Relaxed structures: PtTeS on Mo0.25W0.75Se2

In the stack, the two sheets are strained by up to about 3% to share a cell.

The stack (Mo4Pt13S13Se32Te13W12), relaxed in r2SCAN+rVV10:
87
Lattice="13.3842 0 0 -6.6921 11.591 0 0 0 23.3397" pbc="T T F"
Se 0.001 1.934 7.009
Se 3.348 1.931 7.017
Se 6.692 1.934 7.016
Se 10.037 1.934 7.014
Se -1.671 4.831 7.013
Se 1.673 4.83 7.014
Se 5.021 4.829 7.017
Se 8.364 4.83 7.016
Se -3.345 7.728 7.016
Se 0 7.728 7.02
Se 3.345 7.728 7.015
Se 6.691 7.726 7.018
Se -5.017 10.622 7.012
Se -1.674 10.623 7.016
Se 1.672 10.625 7.014
Se 5.016 10.623 7.01
Mo 6.69 0.001 8.668
W -1.664 2.903 8.659
W 1.67 2.9 8.662
W 5.026 2.901 8.669
W 8.358 2.904 8.666
Mo -3.344 5.796 8.667
W 0.003 5.789 8.666
Mo 3.347 5.796 8.668
W 6.692 5.787 8.67
W -5.014 8.694 8.665
W -1.68 8.696 8.669
W 1.678 8.699 8.668
W 5.01 8.697 8.664
W -3.347 11.58 8.665
W 3.343 11.587 8.659
Mo 6.691 11.589 8.656
Se 0.003 1.928 10.302
Se 3.345 1.924 10.313
Se 6.694 1.936 10.323
Se 10.044 1.938 10.304
Se -1.662 4.827 10.316
Se 1.675 4.824 10.319
Se 5.021 4.827 10.325
Se 8.367 4.831 10.323
Se -3.347 7.728 10.323
Se 0.001 7.728 10.32
Se 3.342 7.734 10.321
Se 6.686 7.729 10.315
Se -5.025 10.618 10.311
Se -1.677 10.622 10.324
Se 1.673 10.632 10.318
Se 5.011 10.629 10.305
S 5.973 0.466 13.66
S 9.57 1.353 13.671
S -0.208 2.256 13.676
S 3.401 3.15 13.663
S 6.999 4.032 13.659
S -2.789 4.928 13.665
S 0.819 5.821 13.662
S 4.432 6.705 13.66
S 8.036 7.598 13.663
S -1.749 8.493 13.658
S 1.856 9.375 13.661
S 5.464 10.269 13.673
S -4.314 11.174 13.668
Pt 0.312 0.17 14.893
Pt 3.915 1.063 14.891
Pt 7.515 1.952 14.891
Pt 11.118 2.845 14.893
Pt 1.34 3.739 14.891
Pt 4.943 4.629 14.891
Pt 8.546 5.519 14.892
Pt -1.235 6.413 14.89
Pt 2.369 7.304 14.889
Pt 5.974 8.193 14.892
Pt -3.806 9.086 14.889
Pt -0.205 9.977 14.889
Pt 3.397 10.868 14.892
Te 11.634 0.764 16.365
Te 1.856 1.658 16.366
Te 5.458 2.55 16.369
Te 9.058 3.44 16.368
Te -0.72 4.332 16.366
Te 2.886 5.223 16.368
Te 6.487 6.113 16.37
Te -3.295 7.006 16.366
Te 0.311 7.897 16.365
Te 3.914 8.786 16.366
Te 7.518 9.679 16.366
Te -2.263 10.573 16.365
Te 1.339 11.464 16.366
